Relaxed structures from a DFT study of these cases:
- MoO2Cl2 adsorbed on a full inhibitor layer of butylphosphonic acid (bound by BuPO3H2 → PC4H10O3* + ½ H2; 5.9 per nm²) on bare Mo(110)
- the reaction [C4H9O3P]H* + MoO2Cl2 → [C4H9O3P]MoOCl2(OH)* at a full inhibitor layer of butylphosphonic acid (bound by BuPO3H2 → PC4H10O3* + ½ H2; 5.9 per nm²) on bare Mo(110)
- the reaction MoO2Cl2 → MoOCl2* + O* at a full inhibitor layer of butylphosphonic acid (bound by BuPO3H2 → PC4H10O3* + ½ H2; 5.9 per nm²) on bare Mo(110)
- the reaction MoO2Cl2 → MoO2Cl* + Cl* at a full inhibitor layer of butylphosphonic acid (bound by BuPO3H2 → PC4H10O3* + ½ H2; 5.9 per nm²) on bare Mo(110)
- MoO2Cl2 adsorbed on a full inhibitor layer of butylphosphonic acid (bound by BuPO3H2 → PC4H10O3* + ½ H2; 5.9 per nm²), less one molecule per cell, on bare Mo(110)
- the reaction MoO2Cl2 → MoO2Cl* + Cl* at a full inhibitor layer of butylphosphonic acid (bound by BuPO3H2 → PC4H10O3* + ½ H2; 5.9 per nm²), less one molecule per cell, on bare Mo(110)
- the reaction [C4H9O3P]H* + MoO2Cl2 → [C4H9O3P]MoO2Cl* + HCl at a full inhibitor layer of butylphosphonic acid (bound by BuPO3H2 → PC4H10O3* + ½ H2; 5.9 per nm²), less one molecule per cell, on bare Mo(110)

They can include metastable forms and reference structures, such as a clean host or a free molecule. Learned potentials proposed many of the starting structures, and made any amorphous part.

A slab (C32Cl2H80Mo89O26P8), relaxed in r2SCAN+rVV10 with the first 44 atoms held:
237
Lattice="12.9631 0 0 -6.1003 11.8623 0 0 0 32.5" pbc="T T F"
Mo 6.482 0 6
Mo 9.15 0.539 6
Mo 11.819 1.078 6
Mo 1.525 1.618 6
Mo 4.194 2.157 6
Mo 6.863 2.696 6
Mo 9.532 3.235 6
Mo -0.762 3.774 6
Mo 1.906 4.314 6
Mo 4.575 4.853 6
Mo 7.244 5.392 6
Mo -3.05 5.931 6
Mo -0.381 6.47 6
Mo 2.288 7.01 6
Mo 4.957 7.549 6
Mo 7.625 8.088 6
Mo -2.669 8.627 6
Mo 0 9.166 6
Mo 2.669 9.706 6
Mo 5.338 10.245 6
Mo -4.957 10.784 6
Mo -2.288 11.323 6
Mo 0 0 8.223
Mo 2.669 0.539 8.223
Mo 5.338 1.078 8.223
Mo 8.007 1.618 8.223
Mo 10.676 2.157 8.223
Mo 0.381 2.696 8.223
Mo 3.05 3.235 8.223
Mo 5.719 3.774 8.223
Mo 8.388 4.314 8.223
Mo -1.906 4.853 8.223
Mo 0.763 5.392 8.223
Mo 3.431 5.931 8.223
Mo 6.1 6.47 8.223
Mo 8.769 7.01 8.223
Mo -1.525 7.549 8.223
Mo 1.144 8.088 8.223
Mo 3.813 8.627 8.223
Mo 6.482 9.166 8.223
Mo -3.813 9.706 8.223
Mo -1.144 10.245 8.223
Mo 1.525 10.784 8.223
Mo 4.194 11.323 8.223
Mo 9.154 0.535 10.435
Mo 1.49 1.614 10.449
Mo 6.891 2.685 10.404
Mo 9.553 3.228 10.429
Mo -0.754 3.771 10.442
Mo 7.245 5.377 10.423
Mo -3.027 5.937 10.427
Mo 7.615 8.105 10.432
Mo -2.655 8.629 10.444
Mo 2.637 9.708 10.45
Mo 6.456 0.001 10.47
Mo 11.814 1.083 10.466
Mo 4.207 2.145 10.478
Mo 1.886 4.333 10.455
Mo 4.569 4.865 10.454
Mo -0.362 6.48 10.479
Mo 2.3 7.021 10.497
Mo 4.946 7.553 10.505
Mo -0.008 9.14 10.471
Mo 5.323 10.242 10.495
Mo -4.988 10.771 10.462
Mo -2.299 11.308 10.453
Mo 8.454 4.334 12.542
Mo -1.848 4.84 12.545
Mo 8.819 6.982 12.474
Mo 2.557 0.454 12.575
Mo 5.357 1.154 12.618
Mo 8.056 1.651 12.578
Mo 10.648 2.171 12.641
Mo 5.821 3.806 12.589
Mo 6.145 6.446 12.589
Mo -3.881 9.656 12.617
Mo 1.43 10.833 12.606
Mo 4.179 11.312 12.555
Mo 0.403 2.604 12.657
Mo 3.076 3.325 12.655
Mo 0.804 5.38 12.68
Mo 3.383 6.008 12.697
Mo -1.583 7.513 12.728
Mo 1.129 8.136 12.661
Mo 3.716 8.689 12.723
Mo 6.508 9.147 12.661
Mo -1.179 10.195 12.654
Mo 6.777 11.778 12.786
O 2.043 2.051 13.741
O 5.779 5.11 14.296
O 8.567 5.676 14.322
O 5.762 2.436 14.448
O 6.46 7.699 14.391
Cl -1.878 11.809 14.424
O -0.086 1.447 14.519
O -1.916 5.973 14.499
O -1.466 8.82 14.473
O 3.859 10.313 14.507
O 3.97 7.436 14.586
O 8.087 1.876 14.662
Mo 4.202 3.77 14.672
O 10.57 2.27 14.843
O -3.956 9.643 14.774
O 6.687 10.587 14.756
O 1.521 11.077 14.817
H 6.522 4.842 14.943
O 0.896 8.304 14.934
O 0.836 5.294 15.064
P 9.719 6.022 15.284
H -3.595 8.248 15.319
H 1.675 0.712 15.422
H -0.071 4.228 15.426
P 5.269 7.61 15.387
H 9.579 1.105 15.518
P -1.031 2.135 15.511
P 6.976 2.481 15.501
P 2.855 10.87 15.535
P -0.413 8.783 15.589
H 5.503 9.724 15.57
P -4.978 10.443 15.583
O 3.269 5.175 15.715
H 0.373 10.742 15.674
O -3.502 7.424 15.898
H 1.608 7.537 15.892
O -0.541 3.516 15.998
O 7.172 3.893 15.959
O 9.508 0.328 16.142
O -4.444 11.832 16.061
P 1.861 5.461 16.191
O 5.302 8.961 16.172
O -0.266 10.19 16.243
Cl 3.453 2.326 16.43
H 9.616 3.969 16.426
H 5.379 5.487 16.551
H 5.708 0.87 16.705
C 9.809 4.995 16.745
O 1.895 6.935 16.685
C 5.586 6.523 16.783
H -1.065 6.81 16.768
H 11.686 0.213 16.896
C 6.596 1.46 16.935
H 6.67 6.597 16.929
H 2.423 8.921 16.866
H -2.1 5.026 17.035
H 7.578 8.571 16.966
H 7.434 0.776 17.054
C 11.963 1.251 17.069
C -0.803 7.826 17.053
C 2.793 9.92 17.055
C 7.886 9.596 17.16
H 3.848 9.786 17.285
H 0.055 1.264 17.357
H -4.017 9.54 17.427
H 1.293 3.516 17.457
H 0.183 7.748 17.512
C 1.588 4.531 17.712
H 10.076 1.988 17.849
H 3.772 7.016 17.85
H -2.003 9.474 17.834
H 7.971 4.861 17.855
C 8.914 5.405 17.927
H 8.669 6.47 17.878
H 5.593 2.992 18.064
H 2.602 4.448 18.117
C 4.839 6.924 18.057
H -2.682 7.882 18.127
C -1.748 8.444 18.099
H 6.058 10.256 18.117
C 11.117 1.88 18.174
C 6.406 2.279 18.216
H 1.063 10.623 18.189
C 7.126 10.185 18.339
C 2.145 10.523 18.302
H -1.471 2.889 18.372
H 7.31 2.87 18.395
H -0.355 5.189 18.418
H 5.171 7.908 18.395
H -5.481 11.199 18.54
H 2.546 11.526 18.477
H -1.156 11.686 18.556
H 4.709 4.921 18.823
C 0.677 5.125 18.777
H 0.995 6.148 19.003
H 3.984 1.185 19.121
H 10.78 0.05 19.245
C 5.051 5.903 19.167
C 4.86 0.572 19.349
H 9.952 4.1 19.283
C 9.593 5.131 19.263
H -2.479 5.767 19.339
H 6.123 5.794 19.365
H 7.004 8.295 19.357
H 2.032 8.646 19.351
H -0.229 9.111 19.448
C 11.158 1.057 19.456
C 6.117 1.429 19.451
C -1.093 8.441 19.478
C 2.465 9.641 19.507
C 7.332 9.317 19.577
H 3.55 9.483 19.55
H 6.979 0.789 19.663
H -0.696 7.442 19.683
H 12.201 0.926 19.765
H 0.334 3.286 19.842
H -4.559 9.25 19.782
C 0.727 4.288 20.053
H 4.677 0.045 20.287
H 9.316 1.826 20.312
H 6.024 2.104 20.31
H 1.776 4.145 20.337
H 3.247 6.383 20.269
C 4.322 6.292 20.446
H -2.468 9.827 20.425
H 7.841 4.678 20.454
C 8.687 5.371 20.461
H 8.283 6.387 20.457
C 10.363 1.678 20.595
C -2.024 8.846 20.609
H 5.53 9.9 20.642
H -2.837 8.124 20.722
H 4.674 7.258 20.819
C 6.609 9.836 20.811
C 1.986 10.226 20.828
H 0.907 10.4 20.821
H 10.77 2.653 20.874
H -1.087 5.06 20.966
H 2.47 11.186 21.025
H 6.958 10.836 21.081
C -0.033 4.917 21.213
H 4.471 5.554 21.237
H 9.223 5.229 21.403
H 10.382 1.045 21.485
H 0.382 5.896 21.465
H -1.491 8.896 21.561
H 6.773 9.183 21.671
H 2.212 9.559 21.663
H 0.017 4.294 22.108

A slab (C32Cl2H80Mo89O26P8, net moment 0.9 μB), relaxed in r2SCAN+rVV10 with the first 44 atoms held:
237
Lattice="12.9631 0 0 -6.1003 11.8623 0 0 0 32.5" pbc="T T F"
Mo 6.482 0 6
Mo 9.15 0.539 6
Mo 11.819 1.078 6
Mo 1.525 1.618 6
Mo 4.194 2.157 6
Mo 6.863 2.696 6
Mo 9.532 3.235 6
Mo -0.762 3.774 6
Mo 1.906 4.314 6
Mo 4.575 4.853 6
Mo 7.244 5.392 6
Mo -3.05 5.931 6
Mo -0.381 6.47 6
Mo 2.288 7.01 6
Mo 4.957 7.549 6
Mo 7.625 8.088 6
Mo -2.669 8.627 6
Mo 0 9.166 6
Mo 2.669 9.706 6
Mo 5.338 10.245 6
Mo -4.957 10.784 6
Mo -2.288 11.323 6
Mo 0 0 8.223
Mo 2.669 0.539 8.223
Mo 5.338 1.078 8.223
Mo 8.007 1.618 8.223
Mo 10.676 2.157 8.223
Mo 0.381 2.696 8.223
Mo 3.05 3.235 8.223
Mo 5.719 3.774 8.223
Mo 8.388 4.314 8.223
Mo -1.906 4.853 8.223
Mo 0.763 5.392 8.223
Mo 3.431 5.931 8.223
Mo 6.1 6.47 8.223
Mo 8.769 7.01 8.223
Mo -1.525 7.549 8.223
Mo 1.144 8.088 8.223
Mo 3.813 8.627 8.223
Mo 6.482 9.166 8.223
Mo -3.813 9.706 8.223
Mo -1.144 10.245 8.223
Mo 1.525 10.784 8.223
Mo 4.194 11.323 8.223
Mo 9.153 0.535 10.437
Mo 6.891 2.686 10.407
Mo 9.552 3.228 10.428
Mo -0.755 3.77 10.443
Mo 7.246 5.376 10.421
Mo -3.027 5.937 10.428
Mo 7.615 8.105 10.433
Mo -2.654 8.628 10.444
Mo 2.638 9.707 10.449
Mo 6.456 0.001 10.469
Mo 11.814 1.082 10.467
Mo 1.489 1.614 10.451
Mo 4.202 2.144 10.475
Mo 1.886 4.329 10.454
Mo 4.57 4.864 10.452
Mo -0.361 6.479 10.48
Mo 2.302 7.018 10.5
Mo 4.95 7.552 10.502
Mo -0.006 9.139 10.47
Mo 5.322 10.241 10.494
Mo -4.987 10.772 10.463
Mo -2.299 11.306 10.452
Mo 8.446 4.331 12.544
Mo -1.849 4.842 12.544
Mo 8.816 6.98 12.473
Mo 2.565 0.463 12.575
Mo 5.357 1.152 12.615
Mo 8.054 1.65 12.581
Mo 10.648 2.172 12.641
Mo 5.81 3.801 12.578
Mo 6.14 6.443 12.585
Mo -3.879 9.658 12.616
Mo 1.427 10.833 12.607
Mo 4.177 11.312 12.556
Mo 0.407 2.607 12.658
Mo 3.084 3.331 12.657
Mo 0.804 5.38 12.679
Mo 3.383 6.012 12.688
Mo -1.583 7.513 12.73
Mo 1.128 8.136 12.662
Mo 3.712 8.689 12.724
Mo 6.506 9.147 12.662
Mo -1.18 10.193 12.655
Mo 6.777 11.778 12.784
O 2.046 2.066 13.745
O 5.763 5.097 14.299
O 8.565 5.673 14.321
O 6.456 7.69 14.389
Cl -1.88 11.807 14.425
O -0.083 1.445 14.517
O 5.754 2.417 14.466
O -1.917 5.971 14.5
O -1.467 8.819 14.475
O 3.856 10.308 14.505
O 3.966 7.424 14.586
O 8.086 1.874 14.665
Mo 4.202 3.751 14.726
O 6.685 10.58 14.748
O 10.571 2.266 14.841
O -3.957 9.639 14.773
O 1.519 11.074 14.818
H 6.513 4.838 14.94
O 0.894 8.3 14.937
O 0.846 5.288 15.07
P 9.716 6.019 15.284
H -3.597 8.245 15.319
H 1.667 0.706 15.424
H -0.066 4.224 15.425
P 5.266 7.6 15.385
H 9.576 1.102 15.516
P -1.029 2.132 15.509
P 6.975 2.473 15.508
P 2.853 10.866 15.534
P -0.415 8.78 15.592
H 5.489 9.717 15.564
P -4.983 10.436 15.58
H 0.371 10.74 15.676
O 3.273 5.161 15.758
O -3.505 7.421 15.897
H 1.603 7.533 15.896
O -0.541 3.513 15.996
O 7.167 3.889 15.96
O 9.51 0.324 16.14
O -4.452 11.824 16.061
P 1.857 5.458 16.208
O 5.296 8.954 16.167
O -0.268 10.187 16.246
H 9.611 3.966 16.425
Cl 3.44 2.305 16.477
H 5.389 5.482 16.557
H 5.714 0.866 16.723
C 9.806 4.991 16.744
O 1.89 6.935 16.692
C 5.589 6.52 16.784
H -1.074 6.81 16.769
H 11.687 0.21 16.893
C 6.605 1.455 16.947
H 6.672 6.601 16.931
H 2.428 8.917 16.867
H -2.103 5.02 17.033
H 7.568 8.563 16.961
H 7.442 0.77 17.064
C 11.964 1.247 17.067
C -0.809 7.825 17.056
C 2.794 9.918 17.056
C 7.878 9.587 17.156
H 3.85 9.788 17.285
H 0.057 1.26 17.355
H -4.025 9.529 17.423
H 1.274 3.518 17.476
H 0.176 7.743 17.517
C 1.57 4.533 17.73
H 10.078 1.984 17.848
H 3.771 7.01 17.847
H -2.014 9.473 17.827
H 7.97 4.859 17.857
C 8.912 5.403 17.927
H 8.668 6.467 17.876
H 5.607 2.988 18.079
H 2.583 4.447 18.138
C 4.837 6.919 18.057
H -2.687 7.881 18.131
C -1.755 8.446 18.099
H 6.051 10.25 18.114
C 11.119 1.877 18.172
C 6.422 2.277 18.227
H 1.065 10.62 18.19
C 7.119 10.177 18.336
C 2.146 10.518 18.303
H -1.47 2.886 18.369
H 7.325 2.87 18.399
H -0.372 5.198 18.43
H 5.167 7.905 18.395
H -5.486 11.19 18.538
H 2.549 11.52 18.48
H -1.134 11.682 18.583
H 4.707 4.917 18.822
C 0.659 5.132 18.791
H 0.98 6.154 19.015
H 10.782 0.048 19.245
H 4.008 1.179 19.154
C 5.05 5.899 19.167
H 9.956 4.102 19.283
C 9.594 5.133 19.263
H -2.48 5.771 19.337
H 2.027 8.64 19.35
C 4.888 0.569 19.375
H 6.121 5.79 19.365
H 6.992 8.285 19.351
H -0.236 9.127 19.442
C 11.162 1.055 19.455
C 6.143 1.429 19.466
C -1.098 8.455 19.477
H 3.549 9.471 19.548
C 2.465 9.633 19.507
C 7.324 9.307 19.573
H 7.007 0.792 19.674
H -0.699 7.458 19.688
H 12.205 0.923 19.762
H -4.568 9.235 19.775
H 0.308 3.297 19.86
C 0.705 4.298 20.069
H 4.713 0.043 20.316
H 9.32 1.826 20.312
H 6.054 2.106 20.324
H 3.244 6.378 20.268
H 1.753 4.152 20.355
C 4.32 6.287 20.445
H -2.478 9.843 20.414
H 7.844 4.677 20.456
C 8.688 5.372 20.461
H 8.282 6.387 20.455
C 10.368 1.677 20.594
C -2.03 8.865 20.605
H 5.526 9.896 20.641
H -2.839 8.141 20.726
H 4.671 7.254 20.819
C 6.604 9.826 20.808
C 1.99 10.218 20.829
H 0.912 10.397 20.824
H 10.776 2.652 20.872
H -1.108 5.077 20.98
H 2.478 11.176 21.026
H 6.958 10.824 21.079
C -0.054 4.931 21.227
H 4.468 5.549 21.236
H 9.226 5.233 21.402
H 10.387 1.045 21.484
H 0.364 5.911 21.477
H -1.496 8.925 21.556
H 6.766 9.171 21.666
H 2.215 9.55 21.662
H -0.005 4.311 22.124

A slab (C32Cl2H80Mo89O26P8), relaxed in r2SCAN+rVV10 with the first 44 atoms held:
237
Lattice="12.9631 0 0 -6.1003 11.8623 0 0 0 32.5" pbc="T T F"
Mo 6.482 0 6
Mo 9.15 0.539 6
Mo 11.819 1.078 6
Mo 1.525 1.618 6
Mo 4.194 2.157 6
Mo 6.863 2.696 6
Mo 9.532 3.235 6
Mo -0.762 3.774 6
Mo 1.906 4.314 6
Mo 4.575 4.853 6
Mo 7.244 5.392 6
Mo -3.05 5.931 6
Mo -0.381 6.47 6
Mo 2.288 7.01 6
Mo 4.957 7.549 6
Mo 7.625 8.088 6
Mo -2.669 8.627 6
Mo 0 9.166 6
Mo 2.669 9.706 6
Mo 5.338 10.245 6
Mo -4.957 10.784 6
Mo -2.288 11.323 6
Mo 0 0 8.223
Mo 2.669 0.539 8.223
Mo 5.338 1.078 8.223
Mo 8.007 1.618 8.223
Mo 10.676 2.157 8.223
Mo 0.381 2.696 8.223
Mo 3.05 3.235 8.223
Mo 5.719 3.774 8.223
Mo 8.388 4.314 8.223
Mo -1.906 4.853 8.223
Mo 0.763 5.392 8.223
Mo 3.431 5.931 8.223
Mo 6.1 6.47 8.223
Mo 8.769 7.01 8.223
Mo -1.525 7.549 8.223
Mo 1.144 8.088 8.223
Mo 3.813 8.627 8.223
Mo 6.482 9.166 8.223
Mo -3.813 9.706 8.223
Mo -1.144 10.245 8.223
Mo 1.525 10.784 8.223
Mo 4.194 11.323 8.223
Mo 1.524 1.61 10.43
Mo 4.226 2.148 10.432
Mo -0.771 3.781 10.431
Mo 1.877 4.351 10.407
Mo 7.624 8.091 10.406
Mo -2.668 8.623 10.429
Mo 5.337 10.248 10.437
Mo -4.951 10.797 10.432
Mo -2.286 11.338 10.446
Mo 0.426 11.849 10.437
Mo 9.153 0.534 10.496
Mo 11.818 1.086 10.451
Mo 6.901 2.688 10.474
Mo 9.519 3.227 10.482
Mo 4.573 4.853 10.47
Mo 7.22 5.366 10.469
Mo 9.915 5.922 10.452
Mo -0.38 6.5 10.491
Mo 2.288 7.018 10.458
Mo 4.936 7.525 10.491
Mo 0.001 9.162 10.507
Mo 2.658 9.697 10.5
Mo 2.962 3.248 12.529
Mo 8.783 6.971 12.479
Mo 6.553 9.131 12.524
Mo -1.169 10.274 12.52
Mo 2.707 0.532 12.634
Mo 5.36 1.113 12.585
Mo 10.743 2.163 12.624
Mo 0.418 2.71 12.62
Mo -1.93 4.897 12.563
Mo 0.729 5.416 12.552
Mo 6.088 6.533 12.622
Mo 3.802 8.589 12.634
Mo -3.871 9.709 12.564
Mo 4.247 11.288 12.61
Mo -6.073 11.843 12.62
Mo 7.993 1.614 12.692
Mo 5.766 3.824 12.714
Mo 8.431 4.299 12.734
Mo 3.423 5.879 12.742
Mo -1.617 7.587 12.743
Mo 1.451 10.81 12.734
Mo 1.206 8.037 12.757
O 3.885 1.896 13.763
O 5.085 5.347 14.003
O 6.556 7.932 14.373
O -1.468 9.21 14.442
O 8.547 6.019 14.541
O -1.962 6.238 14.635
O 0.612 6.672 14.583
O 1.032 9.41 14.571
O 7.873 0.141 14.74
O 0.557 2.614 14.7
O 8.302 3.003 14.657
O 2.516 5.265 14.749
O -4.347 9.695 14.728
O 4.15 11.209 14.725
O 2.712 0.046 14.841
O 11.023 2.171 14.776
Mo 4.016 3.762 14.83
O -5.886 11.757 14.776
O 4.177 8.38 14.884
O 5.859 2.807 14.981
H -1.156 4.871 15.2
P -4.65 11.073 15.323
H 2.891 0.894 15.382
H 7.491 5.327 15.416
H -3.776 8.617 15.427
P -0.288 9.57 15.355
H 5.363 10.533 15.415
H 0.286 11.621 15.407
P -0.71 2.713 15.511
P -3.247 6.422 15.472
P 5.593 8.4 15.473
P 1.673 6.223 15.619
H 3.146 7.87 15.609
P 3.005 11.685 15.618
H 10.092 1.671 15.724
P 7.165 3.215 15.673
O -1.009 4.192 15.902
O 5.886 9.858 15.948
O -0.4 11.058 15.859
O -3.437 7.847 16.032
O 7.135 4.705 16.116
O 2.409 7.444 16.206
O 9.573 1.08 16.395
Cl 3.068 2.272 16.568
H -0.666 7.602 16.554
H 2.339 9.604 16.568
H 9.658 4.432 16.785
H 5.944 6.465 16.787
H 12.259 0.865 16.937
Cl 4.266 5.004 16.922
C -0.368 8.605 16.863
H 7.069 1.301 17.043
H 1.265 4.379 17.031
C 9.816 5.487 17.011
C 5.986 7.535 16.965
C 2.779 10.518 16.955
C -0.532 1.93 17.112
C 1.056 5.447 17.133
H -0.025 5.55 17.138
H 7.039 7.812 17.104
C -4.384 11.148 17.096
C 7.26 2.355 17.245
H 0.658 8.532 17.23
H 3.816 10.271 17.209
H -3.335 10.84 17.181
H 1.741 0.362 17.284
H -2.097 5.562 17.303
H 0.522 2.049 17.381
H 8.282 2.426 17.616
H -2.319 9.099 17.649
H 10.51 2.576 17.886
H 5.257 2.844 17.89
H 7.902 5.842 17.97
H 4.102 7.709 17.995
C -1.281 9.106 17.986
H 0.998 11.104 18.036
H 7.829 9.393 18.116
H 6.697 10.73 18.071
C 11.534 2.446 18.238
C 8.962 5.937 18.198
C 5.158 7.921 18.186
C -5.209 10.483 18.182
C 2.072 11.008 18.218
C 6.269 2.87 18.288
H -1.03 10.137 18.254
H 9.156 6.992 18.413
H 5.246 8.997 18.371
H 8.535 0.141 18.491
H 6.48 3.92 18.51
H 2.676 5.863 18.507
C 1.592 5.954 18.471
H -1.082 3.43 18.56
H 1.354 7.013 18.596
H -1.333 7.163 18.897
H 11.206 0.494 19.057
H 2.049 9.037 19.093
H 9.141 4.03 19.158
H 5.501 6.089 19.235
C -1.148 8.198 19.207
H 6.094 1.005 19.341
C 11.528 1.48 19.417
C 9.3 5.082 19.416
C 5.61 7.163 19.426
C 2.316 10.059 19.387
H 1.192 4.092 19.463
C -4.709 10.953 19.545
H 1.342 0.184 19.58
C 6.307 2.055 19.573
H -2.592 5.175 19.636
C 0.972 5.157 19.614
H -0.121 5.252 19.579
H 6.679 7.343 19.584
H -0.113 8.223 19.564
H 3.391 10.03 19.599
H -3.648 10.705 19.644
H -0.411 1.353 19.782
H 7.313 2.076 20.01
H -3.127 8.507 20.04
H 9.588 1.992 20.239
H 4.282 2.54 20.154
C -2.081 8.557 20.352
H 7.426 5.244 20.493
H 3.758 7.407 20.52
H 0.478 10.48 20.459
C 10.63 1.922 20.562
C 5.288 2.571 20.58
C 1.556 10.462 20.641
H 6.408 10.634 20.628
C 8.491 5.414 20.661
C 4.83 7.554 20.671
H 7.52 9.268 20.699
H -1.892 9.571 20.715
C 7.465 10.36 20.7
H 10.924 2.906 20.938
H 5.497 3.61 20.85
H 4.986 8.606 20.921
C 1.479 5.596 20.98
H 8.618 6.459 20.953
H 1.847 11.463 20.97
H 2.555 5.432 21.066
H 1.292 6.662 21.143
H -1.951 7.874 21.193
H 10.673 1.218 21.396
H 5.289 1.98 21.498
H 8.799 4.792 21.504
H 5.13 6.959 21.537
H 1.746 9.769 21.463
H -5.128 10.711 21.665
H 0.99 5.045 21.786
